Relaxed surfaces of GaN2La2 (P4/nmm)

Miller indices refer to the conventional cell with roughly a = 3.7 Å, c = 13.3 Å. A slab's termination, or an adsorbate's site, needn't be the most stable one. Unless it was free, the lattice is the bulk crystal's, which may come from another functional.

A (001) slab (2 Ga, 4 La and 4 N atoms), relaxed in r2SCAN:
10
Lattice="3.7811 0 0 0 3.7811 0 0 0 25.8703" pbc="T T F"
La 0.945 0.945 7.943
N 2.836 2.836 8.091
N 0.945 0.945 10.376
La 2.836 2.836 10.448
Ga 0.945 0.945 12.394
Ga 2.836 2.836 13.476
La 0.945 0.945 15.422
N 2.836 2.836 15.495
N 0.945 0.945 17.779
La 2.836 2.836 17.927

A (001) slab with La4N4 beyond the crystal's formula (2 Ga, 8 La and 8 N atoms), relaxed in r2SCAN:
18
Lattice="3.7811 0 0 0 3.7811 0 0 0 36.2358" pbc="T T F"
La 0.945 0.945 7.85
N 2.836 2.836 7.999
N 0.945 0.945 10.296
La 2.836 2.836 10.372
La 0.945 0.945 13.008
N 2.836 2.836 13.128
N 0.945 0.945 15.603
La 2.836 2.836 15.57
Ga 0.945 0.945 17.576
Ga 2.836 2.836 18.66
N 2.836 2.836 20.633
La 0.945 0.945 20.666
N 0.945 0.945 23.107
La 2.836 2.836 23.228
La 0.945 0.945 25.864
N 2.836 2.836 25.94
N 0.945 0.945 28.237
La 2.836 2.836 28.386

A (001) slab with La2N2 beyond the crystal's formula (2 Ga, 6 La and 6 N atoms), relaxed in r2SCAN:
14
Lattice="3.7811 0 0 0 3.7811 0 0 0 31.1236" pbc="T T F"
La 2.836 2.836 7.921
N 0.945 0.945 8.06
La 0.945 0.945 10.443
N 2.836 2.836 10.392
La 2.836 2.836 13.007
N 0.945 0.945 13.079
Ga 0.945 0.945 15.042
Ga 2.836 2.836 16.081
N 2.836 2.836 18.045
La 0.945 0.945 18.117
N 0.945 0.945 20.732
La 2.836 2.836 20.68
N 2.836 2.836 23.063
La 0.945 0.945 23.202
